Relaxed surfaces of YTm3Bi4 (Pm-3m)

Miller indices refer to the conventional cell with roughly a = 6.3 Å. A slab's termination, or an adsorbate's site, needn't be the most stable one. Unless it was free, the lattice is the bulk crystal's, which may come from another functional.

A (100) slab (8 Bi, 6 Tm and 2 Y atoms), relaxed in r2SCAN with the first 8 atoms held:
16
Lattice="6.2531 0 0 0 6.2531 0 0 0 24.6797" pbc="T T F"
Bi 0 0 6.235
Bi 3.127 3.127 6.297
Tm 3.127 0 6.529
Tm 0 3.127 6.529
Y 0 0 9.527
Bi 3.127 0 9.527
Bi 0 3.127 9.527
Tm 3.127 3.127 9.527
Bi 0 0 12.62
Bi 3.127 3.127 12.601
Tm 3.127 0 12.689
Tm 0 3.127 12.689
Tm 3.127 3.127 15.607
Y 0 0 15.667
Bi 3.127 0 15.905
Bi 0 3.127 15.905

A (100) slab with H added as an adsorbate (8 Bi, 1 H, 6 Tm and 2 Y atoms), relaxed in r2SCAN with the first 8 atoms held:
17
Lattice="6.2531 0 0 0 6.2531 0 0 0 24.6797" pbc="T T F"
Bi 3.127 0 6.28
Bi 0 3.127 6.28
Y 0 0 6.491
Tm 3.127 3.127 6.536
Bi 0 0 9.527
Tm 3.127 0 9.527
Tm 0 3.127 9.527
Bi 3.127 3.127 9.527
Bi 3.111 0.026 12.609
Bi 0.026 3.111 12.609
Tm 3.15 3.15 12.662
Y 6.237 6.237 12.675
Tm 2.904 0.262 15.621
Tm 0.262 2.904 15.621
Bi 3.398 3.398 15.859
Bi 6.011 6.011 15.922
H 1.572 1.572 16.6

A (100) slab with H added as an adsorbate (8 Bi, 1 H, 6 Tm and 2 Y atoms), relaxed in r2SCAN with the first 8 atoms held:
17
Lattice="6.2531 0 0 0 6.2531 0 0 0 24.6797" pbc="T T F"
Bi 0 0 6.235
Bi 3.127 3.127 6.297
Tm 3.127 0 6.529
Tm 0 3.127 6.529
Y 0 0 9.527
Bi 3.127 0 9.527
Bi 0 3.127 9.527
Tm 3.127 3.127 9.527
Bi 0.026 0.032 12.635
Bi 3.113 3.118 12.604
Tm 6.241 3.158 12.665
Tm 3.152 6.247 12.664
Tm 2.903 2.914 15.621
Y 0.259 0.267 15.692
Bi 6.007 3.401 15.862
Bi 3.392 6.017 15.861
H 1.618 1.627 16.67

A (100) slab with H added as an adsorbate (8 Bi, 1 H, 6 Tm and 2 Y atoms), relaxed in r2SCAN with the first 8 atoms held:
17
Lattice="6.2531 0 0 0 6.2531 0 0 0 24.6797" pbc="T T F"
Bi 0 0 6.235
Bi 3.127 3.127 6.297
Tm 3.127 0 6.529
Tm 0 3.127 6.529
Y 0 0 9.527
Bi 3.127 0 9.527
Bi 0 3.127 9.527
Tm 3.127 3.127 9.527
Bi 0 0 12.621
Bi 3.127 3.127 12.612
Tm 3.127 0 12.708
Tm 0 3.127 12.708
Y 0 0 15.718
Bi 3.127 0 15.845
Bi 0 3.127 15.845
Tm 3.127 3.127 15.872
H 3.127 3.127 17.819

A (100) slab (8 Bi, 6 Tm and 2 Y atoms), relaxed in r2SCAN with the first 8 atoms held:
16
Lattice="6.2531 0 0 0 6.2531 0 0 0 24.6797" pbc="T T F"
Bi 3.127 0 6.28
Bi 0 3.127 6.28
Y 0 0 6.491
Tm 3.127 3.127 6.536
Bi 0 0 9.527
Tm 3.127 0 9.527
Tm 0 3.127 9.527
Bi 3.127 3.127 9.527
Bi 6.249 3.123 12.599
Bi 3.123 6.249 12.599
Tm 3.122 3.122 12.688
Y 6.249 6.249 12.697
Tm 6.244 3.119 15.609
Tm 3.119 6.244 15.609
Bi 3.117 3.117 15.882
Bi 6.246 6.246 15.949

A (100) slab with CO added as an adsorbate (8 Bi, 1 C, 1 O, 6 Tm and 2 Y atoms), relaxed in r2SCAN with the first 8 atoms held:
18
Lattice="6.2531 0 0 0 6.2531 0 0 0 24.6797" pbc="T T F"
Bi 3.127 0 6.28
Bi 0 3.127 6.28
Y 0 0 6.491
Tm 3.127 3.127 6.536
Bi 0 0 9.527
Tm 3.127 0 9.527
Tm 0 3.127 9.527
Bi 3.127 3.127 9.527
Bi 3.129 0 12.583
Bi 0.001 3.127 12.604
Y 0.003 0.001 12.712
Tm 3.127 3.124 12.702
Tm 0 3.13 15.616
Tm 3.13 6.252 15.641
Bi 3.125 3.132 15.905
Bi 0 0.006 15.972
C 3.057 0.157 18.08
O 3.02 0.234 19.209

A (100) slab with CO added as an adsorbate (8 Bi, 1 C, 1 O, 6 Tm and 2 Y atoms), relaxed in r2SCAN with the first 8 atoms held:
18
Lattice="6.2531 0 0 0 6.2531 0 0 0 24.6797" pbc="T T F"
Bi 0 0 6.235
Bi 3.127 3.127 6.297
Tm 3.127 0 6.529
Tm 0 3.127 6.529
Y 0 0 9.527
Bi 3.127 0 9.527
Bi 0 3.127 9.527
Tm 3.127 3.127 9.527
Bi 3.127 3.123 12.584
Bi 0.001 6.25 12.621
Tm 0 3.124 12.7
Tm 3.127 6.247 12.699
Tm 3.129 3.119 15.635
Y 0.003 6.248 15.666
Bi 3.13 0.001 15.92
Bi 0.004 3.124 15.926
C 3.172 3.345 18.072
O 3.194 3.456 19.199

A (100) slab with CO added as an adsorbate (8 Bi, 1 C, 1 O, 6 Tm and 2 Y atoms), relaxed in r2SCAN with the first 8 atoms held:
18
Lattice="6.2531 0 0 0 6.2531 0 0 0 24.6797" pbc="T T F"
Bi 0 0 6.235
Bi 3.127 3.127 6.297
Tm 3.127 0 6.529
Tm 0 3.127 6.529
Y 0 0 9.527
Bi 3.127 0 9.527
Bi 0 3.127 9.527
Tm 3.127 3.127 9.527
Bi 3.126 3.124 12.603
Bi -0.001 6.248 12.603
Tm 0 3.119 12.698
Tm 3.126 6.251 12.7
Tm 3.126 3.123 15.609
Y 6.251 6.242 15.687
Bi 0 3.125 15.921
Bi 3.126 6.253 15.929
C 0.036 0.3 18.187
O 0.056 0.459 19.307
